Relaxed structures from a DFT study of atomic Ru adsorbed on Ru(0001) precovered with 1.9 C6H6 per nm²

They can include metastable forms and reference structures, such as a clean host or a free molecule. Learned potentials proposed many of the starting structures, and made any amorphous part.

A slab (C18H18Ru101), relaxed in rev-vdW-DF2 with the first 50 atoms held:
137
Lattice="13.5531 0 0 -6.7765 11.7373 0 0 0 22.5" pbc="T T F"
Ru 0 1.565 6
Ru 2.711 1.565 6
Ru 5.421 1.565 6
Ru 8.132 1.565 6
Ru 10.842 1.565 6
Ru -1.355 3.912 6
Ru 1.355 3.912 6
Ru 4.066 3.912 6
Ru 6.777 3.912 6
Ru 9.487 3.912 6
Ru -2.711 6.26 6
Ru 0 6.26 6
Ru 2.711 6.26 6
Ru 5.421 6.26 6
Ru 8.132 6.26 6
Ru -4.066 8.607 6
Ru -1.355 8.607 6
Ru 1.355 8.607 6
Ru 4.066 8.607 6
Ru 6.776 8.607 6
Ru -5.421 10.955 6
Ru -2.711 10.955 6
Ru 0 10.955 6
Ru 2.711 10.955 6
Ru 5.421 10.955 6
Ru 1.355 0.782 8.138
Ru 4.066 0.782 8.138
Ru 6.777 0.782 8.138
Ru 9.487 0.782 8.138
Ru 12.198 0.782 8.138
Ru 0 3.13 8.138
Ru 2.711 3.13 8.138
Ru 5.421 3.13 8.138
Ru 8.132 3.13 8.138
Ru 10.843 3.13 8.138
Ru -1.355 5.477 8.138
Ru 1.355 5.477 8.138
Ru 4.066 5.477 8.138
Ru 6.777 5.477 8.138
Ru 9.487 5.477 8.138
Ru -2.711 7.825 8.138
Ru 0 7.825 8.138
Ru 2.711 7.825 8.138
Ru 5.421 7.825 8.138
Ru 8.132 7.825 8.138
Ru -4.066 10.172 8.138
Ru -1.355 10.172 8.138
Ru 1.355 10.172 8.138
Ru 4.066 10.172 8.138
Ru 6.777 10.172 8.138
Ru 10.838 1.565 10.248
Ru 5.424 6.262 10.248
Ru -1.355 8.604 10.248
Ru 0.001 1.569 10.266
Ru 2.713 1.565 10.283
Ru 5.419 1.563 10.268
Ru 8.137 1.568 10.275
Ru -1.354 3.909 10.293
Ru 1.358 3.91 10.268
Ru 4.07 3.909 10.267
Ru 6.774 3.913 10.293
Ru 9.483 3.911 10.266
Ru -2.706 6.257 10.266
Ru -0.004 6.262 10.275
Ru 2.709 6.264 10.259
Ru 8.133 6.266 10.265
Ru -4.061 8.607 10.295
Ru 1.353 8.609 10.289
Ru 4.068 8.602 10.291
Ru 6.781 8.599 10.276
Ru -5.421 10.956 10.268
Ru -2.712 10.955 10.267
Ru 0.005 10.954 10.259
Ru 2.718 10.955 10.29
Ru 5.418 10.951 10.258
Ru 6.741 0.811 12.318
Ru 5.441 3.089 12.349
Ru 8.128 3.121 12.342
Ru 1.351 5.43 12.318
Ru -1.343 5.473 12.342
Ru 9.488 5.476 12.308
Ru 2.717 7.844 12.338
Ru 8.132 7.834 12.344
Ru 1.372 10.155 12.335
Ru 4.048 10.167 12.338
Ru 6.822 10.19 12.317
Ru 1.269 0.712 12.396
Ru 4.176 0.738 12.399
Ru 9.446 0.758 12.396
Ru 12.225 0.763 12.367
Ru 0.028 3.164 12.351
Ru 2.695 3.242 12.397
Ru 10.838 3.166 12.373
Ru 4.039 5.465 12.367
Ru 6.814 5.463 12.373
Ru -2.736 7.798 12.375
Ru 0.041 7.8 12.392
Ru 5.426 7.872 12.394
Ru -4.11 10.18 12.35
Ru -1.348 10.203 12.368
Ru 2.712 1.565 14.079
C 10.704 0.117 14.461
C 9.469 0.849 14.546
C 11.983 0.797 14.512
C 11.994 2.236 14.481
C 9.514 2.288 14.456
C 10.773 2.998 14.525
C 5.436 4.924 14.48
C 4.19 5.644 14.512
C 6.702 5.61 14.525
C -1.327 7.11 14.459
C 4.228 7.091 14.458
C 6.703 7.056 14.458
C -2.569 7.846 14.527
C -0.056 7.786 14.543
C 5.475 7.805 14.544
C -0.037 9.223 14.461
C -2.518 9.285 14.479
C -1.264 9.991 14.515
H 8.602 2.835 14.738
H -1.346 6.046 14.739
H 3.314 7.634 14.743
H 7.629 7.58 14.74
H 0.895 9.734 14.746
H 3.905 10.792 14.747
H -0.627 2.743 14.765
H 5.417 3.863 14.765
H -3.422 9.841 14.761
H 12.844 0.275 14.935
H 3.31 5.151 14.932
H -1.241 11.001 14.931
H 8.576 0.372 14.956
H 10.787 4.001 14.957
H 7.567 5.104 14.959
H 0.803 7.251 14.954
H -3.446 7.36 14.96
H 5.498 8.817 14.955

A slab (C18H18Ru101), relaxed in rev-vdW-DF2 with the first 50 atoms held:
137
Lattice="13.5531 0 0 -6.7765 11.7373 0 0 0 22.5" pbc="T T F"
Ru 0 1.565 6
Ru 2.711 1.565 6
Ru 5.421 1.565 6
Ru 8.132 1.565 6
Ru 10.842 1.565 6
Ru -1.355 3.912 6
Ru 1.355 3.912 6
Ru 4.066 3.912 6
Ru 6.777 3.912 6
Ru 9.487 3.912 6
Ru -2.711 6.26 6
Ru 0 6.26 6
Ru 2.711 6.26 6
Ru 5.421 6.26 6
Ru 8.132 6.26 6
Ru -4.066 8.607 6
Ru -1.355 8.607 6
Ru 1.355 8.607 6
Ru 4.066 8.607 6
Ru 6.776 8.607 6
Ru -5.421 10.955 6
Ru -2.711 10.955 6
Ru 0 10.955 6
Ru 2.711 10.955 6
Ru 5.421 10.955 6
Ru 1.355 0.782 8.138
Ru 4.066 0.782 8.138
Ru 6.777 0.782 8.138
Ru 9.487 0.782 8.138
Ru 12.198 0.782 8.138
Ru 0 3.13 8.138
Ru 2.711 3.13 8.138
Ru 5.421 3.13 8.138
Ru 8.132 3.13 8.138
Ru 10.843 3.13 8.138
Ru -1.355 5.477 8.138
Ru 1.355 5.477 8.138
Ru 4.066 5.477 8.138
Ru 6.777 5.477 8.138
Ru 9.487 5.477 8.138
Ru -2.711 7.825 8.138
Ru 0 7.825 8.138
Ru 2.711 7.825 8.138
Ru 5.421 7.825 8.138
Ru 8.132 7.825 8.138
Ru -4.066 10.172 8.138
Ru -1.355 10.172 8.138
Ru 1.355 10.172 8.138
Ru 4.066 10.172 8.138
Ru 6.777 10.172 8.138
Ru 10.839 1.565 10.249
Ru 5.423 6.263 10.248
Ru -1.356 8.603 10.248
Ru 0.003 1.569 10.264
Ru 2.715 1.565 10.283
Ru 5.42 1.563 10.269
Ru 8.138 1.568 10.275
Ru -1.355 3.907 10.295
Ru 1.358 3.91 10.268
Ru 4.071 3.911 10.268
Ru 6.774 3.912 10.292
Ru 9.483 3.911 10.264
Ru -2.707 6.258 10.268
Ru -0.006 6.26 10.275
Ru 2.708 6.264 10.256
Ru 8.132 6.266 10.265
Ru -4.063 8.608 10.292
Ru 1.351 8.608 10.289
Ru 4.068 8.602 10.293
Ru 6.78 8.599 10.275
Ru -5.42 10.957 10.267
Ru -2.71 10.954 10.269
Ru 0.006 10.954 10.257
Ru 2.718 10.954 10.29
Ru 5.418 10.953 10.261
Ru 6.743 0.811 12.318
Ru 5.446 3.09 12.348
Ru 8.131 3.12 12.341
Ru 0.032 3.16 12.35
Ru 1.353 5.428 12.317
Ru -1.341 5.471 12.343
Ru 9.488 5.478 12.308
Ru 2.713 7.843 12.336
Ru 8.127 7.834 12.345
Ru -4.112 10.177 12.35
Ru 1.37 10.157 12.334
Ru 4.044 10.165 12.339
Ru 6.82 10.193 12.316
Ru 1.271 0.71 12.396
Ru 4.177 0.737 12.4
Ru 9.45 0.754 12.396
Ru 12.226 0.766 12.373
Ru 2.699 3.245 12.398
Ru 10.836 3.167 12.374
Ru 4.041 5.468 12.364
Ru 6.813 5.458 12.378
Ru -2.74 7.802 12.377
Ru 0.037 7.796 12.391
Ru 5.428 7.871 12.393
Ru -1.345 10.202 12.367
Ru 2.711 1.568 14.078
C 10.638 0.109 14.466
C 11.95 0.728 14.518
C 9.442 0.903 14.545
C 12.034 2.161 14.484
C 9.559 2.339 14.455
C 10.85 2.986 14.523
C 5.543 4.924 14.483
C 4.261 5.59 14.508
C 6.772 5.665 14.531
C 4.237 7.035 14.463
C -1.276 7.095 14.457
C 6.713 7.111 14.455
C -2.551 7.775 14.529
C -0.037 7.827 14.542
C 5.452 7.805 14.544
C -2.565 9.212 14.478
C -0.084 9.264 14.464
C -1.341 9.976 14.513
H 8.674 2.931 14.735
H -1.247 6.03 14.737
H 3.302 7.539 14.747
H 7.615 7.675 14.738
H 0.825 9.815 14.747
H -0.566 2.625 14.771
H 5.568 3.864 14.773
H -3.492 9.729 14.763
H 3.786 10.789 14.759
H 12.785 0.161 14.936
H 3.407 5.059 14.935
H -1.366 10.984 14.934
H 8.522 0.475 14.95
H 10.917 3.984 14.962
H 7.665 5.2 14.956
H -3.405 7.245 14.957
H 0.845 7.333 14.954
H 5.428 8.817 14.954

A slab (C18H18Ru101), relaxed in rev-vdW-DF2 with the first 50 atoms held:
137
Lattice="13.5531 0 0 -6.7765 11.7373 0 0 0 22.5" pbc="T T F"
Ru 0 1.565 6
Ru 2.711 1.565 6
Ru 5.421 1.565 6
Ru 8.132 1.565 6
Ru 10.842 1.565 6
Ru -1.355 3.912 6
Ru 1.355 3.912 6
Ru 4.066 3.912 6
Ru 6.777 3.912 6
Ru 9.487 3.912 6
Ru -2.711 6.26 6
Ru 0 6.26 6
Ru 2.711 6.26 6
Ru 5.421 6.26 6
Ru 8.132 6.26 6
Ru -4.066 8.607 6
Ru -1.355 8.607 6
Ru 1.355 8.607 6
Ru 4.066 8.607 6
Ru 6.776 8.607 6
Ru -5.421 10.955 6
Ru -2.711 10.955 6
Ru 0 10.955 6
Ru 2.711 10.955 6
Ru 5.421 10.955 6
Ru 1.355 0.782 8.138
Ru 4.066 0.782 8.138
Ru 6.777 0.782 8.138
Ru 9.487 0.782 8.138
Ru 12.198 0.782 8.138
Ru 0 3.13 8.138
Ru 2.711 3.13 8.138
Ru 5.421 3.13 8.138
Ru 8.132 3.13 8.138
Ru 10.843 3.13 8.138
Ru -1.355 5.477 8.138
Ru 1.355 5.477 8.138
Ru 4.066 5.477 8.138
Ru 6.777 5.477 8.138
Ru 9.487 5.477 8.138
Ru -2.711 7.825 8.138
Ru 0 7.825 8.138
Ru 2.711 7.825 8.138
Ru 5.421 7.825 8.138
Ru 8.132 7.825 8.138
Ru -4.066 10.172 8.138
Ru -1.355 10.172 8.138
Ru 1.355 10.172 8.138
Ru 4.066 10.172 8.138
Ru 6.777 10.172 8.138
Ru 10.838 1.566 10.248
Ru 5.424 6.262 10.248
Ru -1.356 8.604 10.248
Ru 0 1.568 10.267
Ru 2.712 1.565 10.283
Ru 5.418 1.563 10.268
Ru 8.137 1.568 10.275
Ru -1.353 3.91 10.292
Ru 1.358 3.91 10.268
Ru 4.07 3.909 10.267
Ru 6.774 3.913 10.293
Ru 9.484 3.911 10.267
Ru -2.705 6.258 10.266
Ru -0.004 6.262 10.275
Ru 2.709 6.264 10.258
Ru 8.133 6.265 10.265
Ru -4.062 8.608 10.294
Ru 1.353 8.61 10.289
Ru 4.068 8.602 10.291
Ru 6.781 8.598 10.276
Ru -5.421 10.956 10.268
Ru -2.713 10.955 10.267
Ru 0.005 10.953 10.259
Ru 2.718 10.956 10.29
Ru 5.417 10.95 10.257
Ru 6.739 0.809 12.318
Ru 5.44 3.089 12.35
Ru 8.128 3.118 12.343
Ru 1.353 5.43 12.317
Ru -1.342 5.476 12.343
Ru 9.488 5.475 12.308
Ru 2.718 7.845 12.337
Ru 8.131 7.833 12.345
Ru -4.111 10.18 12.35
Ru 1.374 10.155 12.335
Ru 4.05 10.166 12.338
Ru 6.822 10.19 12.317
Ru 1.266 0.712 12.396
Ru 4.176 0.736 12.4
Ru 9.444 0.761 12.395
Ru 12.222 0.762 12.364
Ru 0.028 3.166 12.351
Ru 2.694 3.242 12.397
Ru 10.844 3.167 12.377
Ru 4.04 5.465 12.366
Ru 6.815 5.461 12.374
Ru -2.737 7.798 12.375
Ru 0.043 7.801 12.394
Ru 5.425 7.871 12.394
Ru -1.348 10.2 12.367
Ru 2.71 1.565 14.078
C 10.744 0.136 14.461
C 9.481 0.821 14.546
C 11.995 0.862 14.507
C 9.471 2.26 14.455
C 11.951 2.304 14.481
C 10.704 3.016 14.53
C 5.444 4.923 14.48
C 4.199 5.647 14.511
C 6.711 5.605 14.526
C 6.718 7.05 14.456
C -1.322 7.085 14.455
C 4.242 7.094 14.461
C -2.565 7.821 14.527
C -0.052 7.763 14.544
C 5.491 7.804 14.544
C -0.034 9.2 14.463
C -2.516 9.259 14.481
C -1.262 9.967 14.513
H 8.538 2.772 14.738
H -1.34 6.02 14.734
H 3.331 7.64 14.747
H 7.645 7.572 14.737
H 0.897 9.711 14.748
H 3.985 10.81 14.744
H -0.689 2.844 14.767
H 5.42 3.862 14.764
H -3.42 9.814 14.765
H 12.875 0.376 14.936
H 3.319 5.157 14.933
H -1.24 10.975 14.935
H 8.608 0.307 14.955
H 10.676 4.022 14.956
H 7.575 5.095 14.959
H 0.808 7.227 14.952
H -3.441 7.332 14.959
H 5.52 8.816 14.954

A slab (C18H18Ru101), relaxed in rev-vdW-DF2 with the first 50 atoms held:
137
Lattice="13.5531 0 0 -6.7765 11.7373 0 0 0 22.5" pbc="T T F"
Ru 0 1.565 6
Ru 2.711 1.565 6
Ru 5.421 1.565 6
Ru 8.132 1.565 6
Ru 10.842 1.565 6
Ru -1.355 3.912 6
Ru 1.355 3.912 6
Ru 4.066 3.912 6
Ru 6.777 3.912 6
Ru 9.487 3.912 6
Ru -2.711 6.26 6
Ru 0 6.26 6
Ru 2.711 6.26 6
Ru 5.421 6.26 6
Ru 8.132 6.26 6
Ru -4.066 8.607 6
Ru -1.355 8.607 6
Ru 1.355 8.607 6
Ru 4.066 8.607 6
Ru 6.776 8.607 6
Ru -5.421 10.955 6
Ru -2.711 10.955 6
Ru 0 10.955 6
Ru 2.711 10.955 6
Ru 5.421 10.955 6
Ru 1.355 0.782 8.138
Ru 4.066 0.782 8.138
Ru 6.777 0.782 8.138
Ru 9.487 0.782 8.138
Ru 12.198 0.782 8.138
Ru 0 3.13 8.138
Ru 2.711 3.13 8.138
Ru 5.421 3.13 8.138
Ru 8.132 3.13 8.138
Ru 10.843 3.13 8.138
Ru -1.355 5.477 8.138
Ru 1.355 5.477 8.138
Ru 4.066 5.477 8.138
Ru 6.777 5.477 8.138
Ru 9.487 5.477 8.138
Ru -2.711 7.825 8.138
Ru 0 7.825 8.138
Ru 2.711 7.825 8.138
Ru 5.421 7.825 8.138
Ru 8.132 7.825 8.138
Ru -4.066 10.172 8.138
Ru -1.355 10.172 8.138
Ru 1.355 10.172 8.138
Ru 4.066 10.172 8.138
Ru 6.777 10.172 8.138
Ru -2.71 6.249 10.242
Ru 0.001 1.569 10.276
Ru 2.708 1.571 10.26
Ru 5.415 1.561 10.267
Ru 8.133 1.566 10.275
Ru 10.844 1.565 10.251
Ru -1.353 3.904 10.281
Ru 1.358 3.908 10.293
Ru 4.076 3.905 10.258
Ru 6.776 3.911 10.291
Ru 9.485 3.919 10.273
Ru 0.003 6.263 10.258
Ru 2.714 6.256 10.266
Ru 5.418 6.26 10.261
Ru 8.134 6.261 10.262
Ru -4.07 8.611 10.261
Ru -1.348 8.617 10.259
Ru 1.357 8.609 10.28
Ru 4.062 8.61 10.277
Ru 6.772 8.62 10.264
Ru 2.713 10.948 10.262
Ru -5.419 10.958 10.261
Ru -2.725 10.953 10.287
Ru 0.006 10.96 10.269
Ru 5.412 10.967 10.294
Ru 1.379 0.743 12.322
Ru 6.786 0.766 12.321
Ru 0.006 3.15 12.338
Ru 8.131 3.168 12.329
Ru -1.306 5.49 12.311
Ru 1.324 5.488 12.332
Ru 4.077 5.5 12.319
Ru 6.775 5.475 12.312
Ru 5.385 7.83 12.319
Ru 4.083 10.138 12.35
Ru -1.322 10.167 12.321
Ru 6.76 10.163 12.315
Ru 4.056 0.74 12.424
Ru 9.469 0.762 12.379
Ru 12.23 0.788 12.384
Ru 5.477 3.134 12.433
Ru 2.681 3.168 12.42
Ru 10.829 3.176 12.385
Ru 9.468 5.536 12.38
Ru 2.829 7.743 12.405
Ru -2.653 7.824 12.369
Ru -0.066 7.765 12.385
Ru 8.062 7.835 12.374
Ru -4.072 10.124 12.394
Ru 1.333 10.286 12.404
Ru 1.362 8.612 14.077
C 10.696 0.222 14.489
C 12.027 0.784 14.536
C 4.619 1.021 14.529
C 9.53 1.058 14.522
C 3.197 1.206 14.496
C 5.492 2.195 14.513
C 12.167 2.215 14.47
C 2.623 2.548 14.523
C 9.704 2.499 14.457
C 11.014 3.086 14.53
C 4.934 3.515 14.532
C 3.486 3.689 14.503
C 9.411 6.349 14.461
C -2.881 7.091 14.507
C 8.197 7.17 14.503
C -2.835 8.516 14.496
C 8.245 8.597 14.501
C -4.047 9.344 14.467
H 8.848 3.125 14.747
H -0.424 2.653 14.764
H -1.984 6.557 14.836
H 7.273 6.691 14.844
H -1.906 8.991 14.833
H 7.35 9.134 14.835
H 3.802 10.906 14.776
H 2.563 0.399 14.873
H 8.606 0.654 14.942
H 6.506 2.065 14.902
H 11.145 4.087 14.946
H 5.531 4.332 14.945
H 3.088 4.643 14.862
H 5.021 0.098 14.954
H 12.836 0.184 14.959
H 1.629 2.66 14.959
H 9.373 5.419 15.046
H -4.014 10.242 15.098
